Relaxed surfaces of Zn3SSe2 (P3m1)

Miller indices refer to the conventional cell with roughly a = 3.9 Å, c = 9.6 Å. A slab's termination, or an adsorbate's site, needn't be the most stable one. Unless it was free, the lattice is the bulk crystal's, which may come from another functional.

A (11-20) slab (6 S, 12 Se and 18 Zn atoms), relaxed in r2SCAN+rVV10:
36
Lattice="6.7969 0 0 0 9.6171 0 0 0 23.7505" pbc="T T F"
Se 2.241 5.438 6.715
Se 4.497 8.768 6.701
S 0.019 2.31 7.005
Zn 6.536 0.116 7.413
Zn 4.263 6.493 7.37
Zn 2.027 3.218 7.541
Zn 1.222 6.221 8.77
Zn 3.492 9.53 8.776
Zn 5.716 2.981 8.919
Se 5.718 5.433 8.939
Se 1.218 8.662 8.94
S 3.475 2.241 9.02
Se 2.31 5.413 10.836
Se 4.591 8.703 10.833
S 0.066 2.253 10.884
Zn 4.592 6.263 10.943
Zn 0.081 9.535 10.935
Zn 2.324 2.959 10.961
Zn 5.722 2.959 12.789
Zn 1.193 6.263 12.807
Zn 3.479 9.535 12.815
S 3.464 2.253 12.866
Se 5.708 5.413 12.915
Se 1.192 8.703 12.918
S 0.076 2.241 14.731
Zn 2.318 2.981 14.832
Se 2.32 5.433 14.812
Se 4.616 8.662 14.811
Zn 4.621 6.221 14.981
Zn 0.093 9.53 14.974
Zn 5.426 3.218 16.209
Zn 3.138 0.116 16.337
Zn 0.865 6.493 16.381
S 3.418 2.31 16.746
Se 5.64 5.438 17.036
Se 1.098 8.768 17.05

A (01-14) slab (6 S, 12 Se and 18 Zn atoms), relaxed in r2SCAN+rVV10 with the first 12 atoms held:
36
Lattice="3.9242 0 0 0 16.6517 0 0 0 23.9019" pbc="T T F"
Se 1.962 4.115 10.943
Zn 0 5.536 10.896
S 1.962 9.653 10.961
Zn 0 10.982 11.044
Se 1.962 15.169 11.01
Zn 0 16.586 10.968
Zn 1.962 2.709 12.931
Se 0 6.89 12.905
Zn 1.962 8.311 12.858
S 0 12.427 12.924
Se 0 1.291 12.973
Zn 1.962 13.757 13.006
Se 1.962 15.014 6.809
Se 1.962 9.432 6.859
S 1.962 4.227 7.028
Zn 0 16.171 7.439
Zn 0 10.59 7.486
Zn 0 5.231 7.592
Zn 1.962 2.807 8.845
Zn 1.962 13.832 8.93
Se 0 1.353 8.956
Zn 1.962 8.291 9.012
Se 0 12.386 9.047
S 0 6.973 9.076
Se 1.962 9.739 14.839
Se 1.962 4.095 14.946
Zn 0 11.183 14.929
S 1.962 15.187 14.852
Zn 0 5.555 15.009
Zn 0 16.496 14.979
Zn 1.962 2.172 16.383
Zn 1.962 7.955 16.413
Zn 1.962 13.521 16.394
S 0 1.133 16.892
Se 0 12.386 17.047
Se 0 6.82 17.083

A (01-13) slab (5 S, 10 Se and 15 Zn atoms), relaxed in r2SCAN+rVV10 with the first 10 atoms held:
30
Lattice="3.9242 0 0 -1.9621 14.0155 0 0 0 24.9579" pbc="T T F"
Se 0 1.044 10.84
Zn 1.962 2.458 10.992
S 0 6.524 11.634
Zn 1.962 7.829 11.901
Se 0 11.979 12.455
Zn 1.962 13.389 12.611
Se 1.962 3.516 13.172
Zn 0 4.93 13.324
S 1.962 8.996 13.966
Zn 0 10.301 14.233
S 0 1.682 7.051
Se 0 6.937 7.57
Zn 1.962 2.55 7.721
Se 0 12.507 8.278
Zn 1.962 7.988 8.367
Zn 1.962 13.882 8.533
S 1.962 4.144 9.415
Zn 0 5.434 9.469
Zn 0 11.024 10.092
Se 1.962 9.544 10.174
Se 0 0.554 14.805
Zn 1.962 2.009 15.089
Se 0 6.059 15.509
Zn 1.962 7.465 15.734
Zn 1.962 12.576 15.981
S 0 11.444 16.366
Zn 0 4.103 16.85
Se 1.962 2.885 17.362
Zn 0 9.502 17.577
Se 1.962 8.327 18.056
